Relaxed surfaces of Nb2VC3 (C2/m)

Miller indices refer to the conventional cell with roughly a = 9.8 Å, b = 4.4 Å, c = 6.2 Å, beta = 108.4°. A slab's termination, or an adsorbate's site, needn't be the most stable one. Unless it was free, the lattice is the bulk crystal's, which may come from another functional.

A (010) slab (60 C, 40 Nb and 20 V atoms), relaxed in r2SCAN:
120
Lattice="6.2134 0 0 0.0566 18.6382 0 0 0 23.5794" pbc="T T F"
C 4.637 3.074 7.349
C 4.71 6.246 7.348
C 1.559 12.394 7.349
C 1.632 15.565 7.348
C 4.577 0.006 7.359
C 1.598 3.065 7.393
C 1.535 6.256 7.39
C 1.498 9.325 7.359
C 4.773 9.316 7.36
C 4.733 12.384 7.393
C 4.67 15.575 7.39
C 1.695 18.635 7.36
Nb 0.012 1.55 7.492
Nb 3.112 4.633 7.506
Nb 0.025 4.688 7.507
Nb 3.122 7.771 7.493
Nb 3.147 10.869 7.492
Nb 3.16 14.007 7.507
Nb 6.247 13.952 7.506
Nb 6.257 17.09 7.493
V 3.107 1.509 7.609
V 0.028 7.806 7.613
V 6.242 10.828 7.609
V 3.163 17.125 7.613
Nb 1.592 0.023 9.62
C 0.03 1.576 9.562
C 3.085 1.58 9.617
V 1.594 3.083 9.597
Nb 4.639 3.072 9.616
C 0.067 4.658 9.56
C 3.068 4.661 9.56
V 1.543 6.239 9.596
Nb 4.708 6.246 9.614
C 0.048 7.741 9.618
C 3.104 7.743 9.564
Nb 1.542 9.296 9.62
Nb 4.727 9.342 9.62
C 3.165 10.895 9.562
C 6.22 10.899 9.617
Nb 1.561 12.391 9.616
V 4.729 12.402 9.597
C 3.202 13.977 9.56
C 6.203 13.98 9.56
Nb 1.63 15.565 9.614
V 4.678 15.558 9.596
C 3.183 17.06 9.618
C 6.239 17.062 9.564
Nb 4.677 18.615 9.62
C 4.595 0.004 11.789
Nb 0.039 1.586 11.79
V 3.084 1.554 11.798
C 1.591 3.073 11.789
C 4.64 3.087 11.789
Nb 3.074 4.628 11.792
Nb 0.058 4.69 11.787
C 1.541 6.244 11.79
C 4.706 6.231 11.79
Nb 3.094 7.731 11.789
V 0.049 7.763 11.781
C 1.517 9.323 11.789
C 4.751 9.313 11.791
Nb 3.174 10.905 11.79
V 6.219 10.874 11.798
C 1.562 12.406 11.789
C 4.727 12.392 11.789
Nb 6.209 13.947 11.792
Nb 3.193 14.009 11.787
C 1.627 15.55 11.79
C 4.676 15.564 11.79
V 3.184 17.082 11.781
Nb 6.229 17.051 11.789
C 1.673 18.632 11.791
Nb 1.591 0.021 13.96
C 0.029 1.574 14.016
C 3.085 1.577 13.962
V 1.59 3.079 13.983
Nb 4.638 3.072 13.965
C 0.065 4.656 14.02
C 3.066 4.66 14.02
V 1.539 6.234 13.983
Nb 4.707 6.245 13.964
C 0.048 7.738 13.962
C 3.103 7.742 14.017
Nb 1.541 9.295 13.959
Nb 4.726 9.34 13.96
C 3.164 10.893 14.016
C 6.22 10.896 13.962
Nb 1.56 12.391 13.965
V 4.725 12.398 13.983
C 3.2 13.975 14.02
C 6.201 13.979 14.02
Nb 1.629 15.565 13.964
V 4.674 15.554 13.983
C 3.183 17.057 13.962
C 6.238 17.061 14.017
Nb 4.676 18.614 13.959
V 3.105 1.512 15.966
V 0.026 7.809 15.97
V 6.24 10.831 15.966
V 3.161 17.128 15.97
Nb 0.011 1.547 16.086
Nb 3.108 4.63 16.072
Nb 0.021 4.685 16.073
Nb 3.121 7.767 16.087
Nb 3.146 10.866 16.086
Nb 6.243 13.949 16.072
Nb 3.156 14.004 16.073
Nb 6.256 17.086 16.087
C 4.573 0.001 16.22
C 1.597 3.062 16.189
C 4.636 3.071 16.231
C 4.709 6.243 16.23
C 1.534 6.253 16.186
C 1.495 9.321 16.22
C 4.769 9.312 16.221
C 1.558 12.39 16.231
C 4.732 12.381 16.189
C 1.63 15.562 16.23
C 4.669 15.572 16.186
C 1.691 18.631 16.221

A (20-1) slab (36 C, 24 Nb and 12 V atoms), relaxed in r2SCAN:
72
Lattice="6.9553 0 0 -2.7753 8.3459 0 0 0 25.8322" pbc="T T F"
C 3.198 1.062 7.371
C 0.286 2.41 7.388
C 1.81 5.235 7.371
C -1.101 6.583 7.388
Nb 1.001 0.329 7.548
Nb 2.482 3.142 7.534
C 4.526 3.822 7.456
Nb -0.387 4.502 7.548
Nb 1.095 7.314 7.534
C 3.139 7.995 7.456
V 5.217 1.735 7.648
V 3.829 5.908 7.648
C 1.012 0.334 9.622
C 5.212 1.735 9.575
C 2.47 3.138 9.591
C -0.375 4.507 9.622
C 3.825 5.908 9.575
C 1.082 7.311 9.591
Nb 3.152 1.048 9.654
Nb 0.309 2.418 9.662
V 4.552 3.831 9.669
Nb 1.764 5.221 9.654
Nb -1.078 6.591 9.662
V 3.164 8.004 9.669
V 1.028 0.335 11.759
C 3.091 1.027 11.843
Nb 5.269 1.755 11.792
Nb 2.393 3.112 11.815
C 4.557 3.835 11.793
V -0.36 4.508 11.759
C 1.703 5.2 11.843
Nb 3.882 5.928 11.792
Nb 1.005 7.285 11.815
C 3.169 8.008 11.793
C 0.354 2.43 11.882
C -1.034 6.603 11.882
C 1.038 0.35 13.95
Nb 3.078 1.025 14.04
C 5.257 1.753 13.989
C 2.403 3.118 14.039
Nb 4.567 3.841 14.017
C -0.349 4.523 13.95
Nb 1.69 5.198 14.04
C 3.869 5.926 13.989
C 1.015 7.291 14.039
Nb 3.179 8.014 14.017
V 0.365 2.445 14.073
V -1.023 6.618 14.073
Nb 1.083 0.362 16.17
Nb 5.196 1.732 16.179
C 0.38 2.446 16.21
V 2.408 3.122 16.163
C 4.49 3.815 16.241
Nb -0.305 4.535 16.17
Nb 3.808 5.905 16.179
C -1.008 6.619 16.21
V 1.021 7.295 16.163
C 3.102 7.987 16.241
C 3.135 1.045 16.257
C 1.747 5.218 16.257
V 3.131 1.045 18.184
V 1.743 5.218 18.184
Nb 0.391 2.45 18.284
Nb 4.477 3.811 18.298
Nb -0.997 6.623 18.284
Nb 3.09 7.984 18.298
C 1.106 0.37 18.444
C 2.434 3.131 18.377
C -0.282 4.542 18.444
C 1.046 7.304 18.377
C 5.149 1.718 18.461
C 3.762 5.891 18.461

A (101) slab (60 C, 40 Nb and 20 V atoms), relaxed in r2SCAN:
120
Lattice="8.7952 0 0 -4.3989 13.1599 0 0 0 23.6847" pbc="T T F"
C 2.199 3.194 7.423
C 6.596 3.194 7.423
C -0.001 5.454 7.386
C 4.397 5.454 7.386
C -2.2 7.678 7.37
C 2.198 7.678 7.37
C -0.002 9.95 7.389
C 4.396 9.95 7.389
C 0 1.012 7.455
C 4.398 1.012 7.455
Nb -0.002 7.668 7.545
Nb 4.396 7.668 7.545
Nb -2.2 9.945 7.548
Nb 2.198 9.945 7.548
C -2.201 12.15 7.462
C 2.196 12.15 7.462
Nb -0.002 3.217 7.558
Nb 4.395 3.217 7.558
Nb 2.199 5.429 7.551
Nb 6.597 5.429 7.551
V 2.198 1.06 7.667
V 6.595 1.06 7.667
V 0 12.128 7.663
V 4.397 12.128 7.663
C 2.198 1.131 9.623
C 6.596 1.131 9.623
C -0.004 3.32 9.6
V 2.195 3.265 9.631
C 4.394 3.32 9.6
V 6.593 3.265 9.631
C 2.201 5.43 9.589
C 6.599 5.43 9.589
V 0.001 5.468 9.63
V 4.399 5.468 9.63
C -0.001 7.634 9.64
C 4.397 7.634 9.64
C -0.002 12.07 9.647
C 4.396 12.07 9.647
Nb 0.002 1.095 9.667
Nb 4.399 1.095 9.667
Nb -2.201 7.683 9.67
Nb 2.197 7.683 9.67
C -2.199 9.87 9.674
Nb 0.001 9.876 9.7
C 2.198 9.87 9.674
Nb 4.398 9.876 9.7
Nb -2.201 12.059 9.689
Nb 2.196 12.059 9.689
Nb -0.001 3.299 11.791
C 2.198 3.293 11.778
Nb 4.397 3.299 11.791
C 6.596 3.293 11.778
C 0 5.533 11.761
Nb 2.2 5.487 11.773
C 4.398 5.533 11.761
Nb 6.598 5.487 11.773
C -2.198 7.725 11.829
V -0.004 7.669 11.813
C 2.2 7.725 11.829
V 4.393 7.669 11.813
C 0.002 1.093 11.907
Nb 2.201 1.087 11.893
C 4.399 1.093 11.907
Nb 6.598 1.087 11.893
C -0.001 9.821 11.856
C 4.396 9.821 11.856
V -2.195 9.878 11.872
V 2.203 9.878 11.872
C -2.199 12.014 11.924
C 2.198 12.014 11.924
Nb -0.002 12.06 11.912
Nb 4.396 12.06 11.912
Nb 2.198 3.291 14.018
Nb 6.596 3.291 14.018
Nb 0.002 5.487 13.995
C 2.2 5.476 14.038
Nb 4.4 5.487 13.995
C 6.598 5.476 14.038
Nb -2.2 7.67 13.984
C 0 7.677 14.011
Nb 2.198 7.67 13.984
C 4.398 7.677 14.011
C -2.199 9.912 14.045
Nb 0.002 9.863 14.015
C 2.199 9.912 14.045
Nb 4.399 9.863 14.015
V 0.004 1.121 14.053
C 2.204 1.066 14.085
V 4.402 1.121 14.053
C 6.601 1.066 14.085
C 0.002 3.255 14.062
C 4.399 3.255 14.062
V -2.201 12.079 14.055
C -0.003 12.116 14.095
V 2.197 12.079 14.055
C 4.395 12.116 14.095
V 0.002 3.326 16.018
V 4.4 3.326 16.018
V 2.199 5.418 16.021
V 6.596 5.418 16.021
Nb 2.202 1.17 16.127
Nb 6.6 1.17 16.127
Nb 0 7.602 16.136
Nb 4.398 7.602 16.136
Nb -2.198 9.878 16.14
Nb 2.2 9.878 16.14
Nb -0.001 12.118 16.134
Nb 4.397 12.118 16.134
C 2.2 3.374 16.23
C 6.597 3.374 16.23
C 0.002 5.396 16.223
C 4.4 5.396 16.223
C 0.001 1.192 16.262
C 4.399 1.192 16.262
C -2.198 7.597 16.296
C 2.2 7.597 16.296
C 0 9.869 16.314
C 4.398 9.869 16.314
C -2.198 12.092 16.299
C 2.199 12.092 16.299

A (201) slab (48 C, 32 Nb and 16 V atoms), relaxed in r2SCAN:
96
Lattice="8.7952 0 0 -2.201 9.0451 0 0 0 27.0723" pbc="T T F"
C 2.145 5.726 7.399
C 6.542 5.726 7.399
V 0.026 5.85 7.648
V 4.424 5.85 7.647
C 0.002 7.696 7.952
C 4.4 7.696 7.952
Nb 2.201 7.737 8.107
Nb 6.599 7.737 8.107
C 0.002 0.81 8.409
C 4.4 0.81 8.409
Nb 2.202 0.737 8.632
Nb 6.599 0.737 8.632
C 2.201 2.873 8.987
C 6.599 2.873 8.987
Nb 0 2.796 9.131
Nb 4.398 2.796 9.131
Nb 2.2 4.959 9.39
Nb 6.598 4.959 9.39
C 0.002 5.105 9.431
C 4.399 5.105 9.431
V 0.017 7.213 10.136
C 2.203 7.218 10.071
V 4.414 7.213 10.136
C 6.601 7.218 10.071
C 2.199 0.223 10.602
C 6.597 0.223 10.602
V -0.01 0.229 10.698
V 4.388 0.229 10.698
C 0.003 2.333 11.148
C 4.401 2.333 11.148
Nb 2.202 2.383 11.223
Nb 6.6 2.383 11.223
Nb 0.005 4.536 11.644
Nb 4.403 4.536 11.644
C 2.203 4.502 11.691
C 6.6 4.502 11.691
Nb 2.202 6.639 12.15
Nb 6.599 6.639 12.15
C 0.003 6.65 12.174
C 4.4 6.65 12.174
Nb -0.001 8.785 12.701
C 2.198 8.819 12.734
Nb 4.397 8.785 12.701
C 6.595 8.819 12.734
V 0.008 1.89 13.214
V 4.406 1.89 13.214
C 2.2 1.893 13.315
C 6.597 1.893 13.315
C 0.005 3.94 13.757
C 4.403 3.94 13.757
V 2.197 3.944 13.859
V 6.594 3.944 13.859
C 2.204 6.06 14.338
C 6.601 6.06 14.338
Nb 0.005 6.093 14.371
Nb 4.402 6.093 14.371
C 0.001 8.228 14.899
Nb 2.2 8.239 14.922
C 4.399 8.228 14.899
Nb 6.597 8.239 14.922
C 0.002 1.331 15.381
Nb 2.2 1.297 15.428
C 4.4 1.331 15.381
Nb 6.597 1.297 15.428
Nb 0.003 3.45 15.85
Nb 4.4 3.45 15.85
C 2.201 3.501 15.924
C 6.599 3.501 15.924
V 2.215 5.604 16.374
V 6.612 5.604 16.374
C 0.006 5.61 16.471
C 4.403 5.61 16.471
V -0.013 7.665 16.936
V 4.385 7.665 16.936
C 2.198 7.661 17.002
C 6.596 7.661 17.002
C 2.203 0.728 17.641
C 6.601 0.728 17.641
Nb 0.004 0.874 17.682
Nb 4.402 0.874 17.682
Nb 2.205 3.038 17.942
Nb 6.602 3.038 17.942
C 0.004 2.96 18.085
C 4.401 2.96 18.085
Nb 0.003 5.096 18.44
Nb 4.401 5.096 18.44
C 2.203 5.023 18.663
C 6.6 5.023 18.663
Nb 2.2 7.141 18.965
Nb 6.598 7.141 18.965
C 0.002 7.183 19.121
C 4.399 7.183 19.121
V -0.022 9.028 19.425
V 4.375 9.028 19.425
C 0.06 0.107 19.673
C 4.458 0.107 19.673
